Relaxed structures from a DFT study of the reaction GeCl4(g) → GeCl3* + Cl* (dissociative adsorption) at two top atoms that surface each other across a trough (bare Si and bare Si) on otherwise H-covered Si(110)

They can include metastable forms and reference structures, such as a clean host or a free molecule. Learned potentials proposed many of the starting structures, and made any amorphous part.

A slab (Cl4GeH22Si60), relaxed in r2SCAN+rVV10 with the first 24 atoms held:
87
Lattice="11.5311 0 0 0 10.8716 0 0 0 27.5" pbc="T T F"
H 0 0.499 6
H 3.844 0.499 6
H 7.687 0.499 6
H 1.922 3.578 6
H 5.766 3.578 6
H 9.609 3.578 6
H 0 5.934 6
H 3.844 5.934 6
H 7.687 5.934 6
H 1.922 9.014 6
H 5.766 9.014 6
H 9.609 9.014 6
Si 0 1.359 7.217
Si 3.844 1.359 7.217
Si 7.687 1.359 7.217
Si 1.922 2.718 7.217
Si 5.766 2.718 7.217
Si 9.609 2.718 7.217
Si 0 6.795 7.217
Si 3.844 6.795 7.217
Si 7.687 6.795 7.217
Si 1.922 8.154 7.217
Si 5.766 8.154 7.217
Si 9.609 8.154 7.217
Si 3.844 -0.001 9.132
Si 7.687 0 9.133
Si 1.923 4.077 9.13
Si 5.765 4.079 9.125
Si 9.608 4.081 9.127
Si 0.001 5.434 9.129
Si 3.844 5.435 9.125
Si 7.686 5.437 9.13
Si 1.922 9.512 9.132
Si 5.765 9.512 9.134
Si 9.609 9.513 9.131
Si 0 10.87 9.13
Si 11.528 1.363 11.044
Si 5.765 2.721 11.045
Si 9.609 2.723 11.045
Si 0 6.791 11.049
Si 3.845 6.791 11.045
Si 1.922 8.147 11.05
Si 9.61 8.15 11.048
Si 3.845 1.36 11.052
Si 7.688 1.365 11.051
Si 1.922 2.718 11.05
Si 7.687 6.794 11.051
Si 5.766 8.154 11.059
Si 7.697 0.007 12.971
Si 11.528 0.004 12.962
Si 1.919 4.071 12.975
Si 5.768 4.078 12.974
Si 9.61 4.076 12.968
Si 0 5.436 12.972
Si 3.841 5.426 12.967
Si 7.688 5.437 12.973
Si 1.914 9.514 12.962
Si 5.772 9.522 12.977
Si 9.611 9.51 12.966
Si 3.84 10.868 12.969
Si 5.767 2.665 14.827
Si 3.837 6.856 14.802
Si 0.003 1.363 14.877
Si 3.84 1.363 14.887
Si 7.699 1.371 14.896
Si 1.922 2.709 14.89
Si 9.619 2.714 14.881
Si 7.688 6.798 14.887
Si 11.525 6.8 14.884
Si 5.769 8.145 14.891
Si 9.606 8.147 14.88
Si 1.908 8.151 14.883
H 3.846 0.467 16.081
H 7.688 0.494 16.106
H 11.527 0.484 16.087
H 1.917 3.586 16.101
H 9.642 3.6 16.084
H 7.695 5.918 16.096
H 11.526 5.928 16.098
H 1.929 9.023 16.096
H 5.749 9.011 16.108
H 9.609 9.023 16.091
Cl 4.68 5.132 17.567
Cl 7.654 3.555 18.411
Cl 4.661 1.868 18.741
Ge 5.603 3.76 18.911
Cl 5.429 4.461 20.903
